Relaxed structures: P4/mmm MnIr(101) on Fm-3m MgSe(100)

3 cells of MnIr(101) on 5 of MgSe(100), with [010] along [001]; the film is strained by +0.6% and −0.1% in the plane and −0.3% along its normal. The learned potential PET-MAD placed the film on the substrate, for up to three pairs of terminations. DFT then relaxed up to 6 Å on each side of the interface, with the rest of the substrate held and the rest of the film rigid, and the same atoms of each slab alone.

The interface (36 Ir, 35 Mg, 36 Mn and 35 Se atoms), relaxed in r2SCAN+rVV10:
142
Lattice="3.8544 3.8544 0 -11.5633 7.7089 0 0 0 43.2" pbc="T T F"
Se -1.921 1.92 6.695
Se -5.775 5.774 6.695
Se -1.921 5.774 6.695
Se -9.63 9.629 6.695
Se -5.775 9.629 6.695
Mg -3.849 3.851 6.908
Mg 0.005 3.851 6.908
Mg -11.558 7.705 6.908
Mg -7.704 7.705 6.908
Mg -3.849 7.705 6.908
Mg -1.926 1.928 9.432
Mg 1.928 1.928 9.432
Mg -5.781 5.783 9.432
Mg -1.926 5.783 9.432
Mg -5.781 9.637 9.432
Se -3.856 3.852 9.538
Se -0.002 3.852 9.538
Se 3.853 3.852 9.538
Se -7.71 7.706 9.538
Se -3.856 7.706 9.538
Mg 0 0 12.226
Se -1.927 1.927 12.226
Se 1.927 1.927 12.226
Mg -3.854 3.854 12.226
Mg 0 3.854 12.226
Se -5.782 5.782 12.226
Se -1.927 5.782 12.226
Mg -7.709 7.709 12.226
Mg -3.854 7.709 12.226
Se -5.782 9.636 12.226
Se 0 0 14.951
Mg -1.927 1.927 14.951
Mg 1.927 1.927 14.951
Se -3.854 3.854 14.951
Se 0 3.854 14.951
Mg -5.782 5.782 14.951
Mg -1.927 5.782 14.951
Se -7.709 7.709 14.951
Se -3.854 7.709 14.951
Mg -5.782 9.636 14.951
Mg 0 0 17.677
Se -1.927 1.927 17.677
Se 1.927 1.927 17.677
Mg -3.854 3.854 17.677
Mg 0 3.854 17.677
Se -5.782 5.782 17.677
Se -1.927 5.782 17.677
Mg -7.709 7.709 17.677
Mg -3.854 7.709 17.677
Se -5.782 9.636 17.677
Mg -1.92 1.919 20.427
Mg 1.921 1.934 20.373
Se -3.851 3.85 20.419
Se -0.005 3.858 20.422
Mg -5.786 5.786 20.41
Mg -1.922 5.776 20.377
Se -7.705 7.706 20.407
Se -3.86 7.714 20.406
Mg -5.77 9.626 20.393
Se -7.694 11.549 20.407
Se -9.623 9.624 23.043
Mg 0.013 3.841 23.149
Se -1.949 5.805 23.072
Mg -7.712 7.713 23.127
Mg -3.854 7.708 23.131
Mg -3.872 3.875 23.186
Se -5.806 5.805 23.189
Mg -7.668 11.526 23.163
Se -1.891 1.89 23.306
Se -5.758 9.613 23.276
Ir 1.577 2.273 25.63
Ir -1.602 5.452 25.612
Ir -6.769 6.766 25.627
Mn -9.331 7.396 25.647
Ir -4.811 8.663 25.626
Mn -7.4 9.328 25.647
Mn -0.993 2.893 25.669
Mn -6.092 4.173 25.655
Mn 0.958 4.843 25.669
Mn -4.175 6.089 25.657
Ir -0.335 0.332 25.778
Ir -3.556 3.551 25.812
Mn 0.214 1.77 27.84
Mn 2.082 3.638 27.84
Ir -0.467 4.319 27.813
Mn -3.013 4.975 27.836
Ir -5.58 5.577 27.833
Mn -8.152 6.253 27.779
Mn -1.124 6.865 27.836
Ir -3.695 7.547 27.807
Mn -6.256 8.15 27.779
Ir -8.808 8.805 27.826
Ir -6.891 10.742 27.829
Ir -2.358 2.354 27.859
Ir -1.212 1.207 30.006
Ir 0.707 3.142 30.022
Mn -1.856 3.786 29.999
Ir -4.428 4.424 30.009
Mn -6.998 5.069 29.99
Mn 0.065 5.707 29.999
Ir -2.509 6.359 30.008
Mn -5.072 6.994 29.989
Ir -7.639 7.634 29.999
Mn -10.203 8.278 29.997
Ir -5.709 9.559 29.973
Mn -8.281 10.199 29.997
Ir -0.041 0.037 32.164
Ir 1.886 1.965 32.164
Mn -0.684 2.607 32.164
Ir -3.253 3.249 32.164
Mn -5.823 3.892 32.164
Mn 1.243 4.534 32.164
Ir -1.326 5.177 32.164
Mn -3.896 5.819 32.164
Ir -6.465 6.462 32.164
Mn -9.035 7.104 32.164
Ir -4.538 8.389 32.164
Mn -7.108 9.031 32.164
Mn 0.489 1.435 34.332
Ir -2.081 2.077 34.332
Mn 2.416 3.362 34.332
Ir -0.154 4.004 34.332
Mn -2.723 4.646 34.332
Ir -5.293 5.289 34.332
Mn -7.862 5.931 34.332
Mn -0.796 6.574 34.332
Ir -3.366 7.216 34.332
Mn -5.935 7.858 34.332
Ir -8.505 8.501 34.332
Ir -6.578 10.428 34.332
Ir -0.908 0.904 36.5
Ir 1.019 2.831 36.5
Mn -1.551 3.474 36.5
Ir -4.12 4.116 36.5
Mn -6.69 4.759 36.5
Mn 0.377 5.401 36.5
Ir -2.193 6.044 36.5
Mn -4.763 6.686 36.5
Ir -7.332 7.328 36.5
Mn -9.902 7.971 36.5
Ir -5.405 9.256 36.5
Mn -7.975 9.898 36.5

The strained slab of P4/mmm MnIr(101) alone (36 Ir and 36 Mn atoms), relaxed in r2SCAN+rVV10:
72
Lattice="3.8544 3.8544 0 -11.5633 7.7089 0 0 0 24" pbc="T T F"
Mn -0.954 2.877 6.526
Mn -6.093 4.162 6.526
Mn 0.973 4.805 6.526
Mn -4.166 6.09 6.526
Mn -9.305 7.374 6.526
Mn -7.378 9.302 6.526
Ir -0.319 0.315 6.638
Ir 1.608 2.243 6.638
Ir -3.531 3.527 6.638
Ir -1.604 5.455 6.638
Ir -6.743 6.739 6.638
Ir -4.816 8.667 6.638
Mn 0.183 1.742 8.745
Mn 2.11 3.67 8.745
Mn -3.029 4.954 8.745
Mn -8.168 6.239 8.745
Mn -1.102 6.882 8.745
Mn -6.241 8.166 8.745
Ir -2.381 2.38 8.753
Ir -0.454 4.307 8.753
Ir -5.593 5.592 8.753
Ir -3.666 7.519 8.753
Ir -8.805 8.804 8.753
Ir -6.878 10.731 8.753
Ir -1.21 1.207 10.921
Ir 0.717 3.134 10.921
Mn -1.851 3.776 10.915
Ir -4.422 4.419 10.921
Mn -6.99 5.06 10.915
Mn 0.077 5.703 10.915
Ir -2.495 6.346 10.921
Mn -5.063 6.988 10.915
Ir -7.634 7.631 10.921
Mn -10.202 8.272 10.915
Ir -5.707 9.558 10.921
Mn -8.275 10.2 10.915
Ir -0.033 0.031 13.084
Ir 1.894 1.958 13.084
Mn -0.675 2.6 13.084
Ir -3.245 3.243 13.084
Mn -5.814 3.885 13.084
Mn 1.252 4.527 13.084
Ir -1.318 5.17 13.084
Mn -3.887 5.812 13.084
Ir -6.457 6.455 13.084
Mn -9.027 7.097 13.084
Ir -4.53 8.382 13.084
Mn -7.099 9.024 13.084
Mn 0.497 1.428 15.252
Ir -2.072 2.07 15.252
Mn 2.425 3.355 15.252
Ir -0.145 3.997 15.252
Mn -2.715 4.64 15.252
Ir -5.284 5.282 15.252
Mn -7.854 5.925 15.252
Mn -0.787 6.567 15.252
Ir -3.357 7.209 15.252
Mn -5.927 7.852 15.252
Ir -8.496 8.494 15.252
Ir -6.569 10.421 15.252
Ir -0.9 0.897 17.42
Ir 1.028 2.825 17.42
Mn -1.542 3.467 17.42
Ir -4.112 4.109 17.42
Mn -6.681 4.752 17.42
Mn 0.385 5.394 17.42
Ir -2.184 6.037 17.42
Mn -4.754 6.679 17.42
Ir -7.324 7.322 17.42
Mn -9.893 7.964 17.42
Ir -5.396 9.249 17.42
Mn -7.966 9.891 17.42
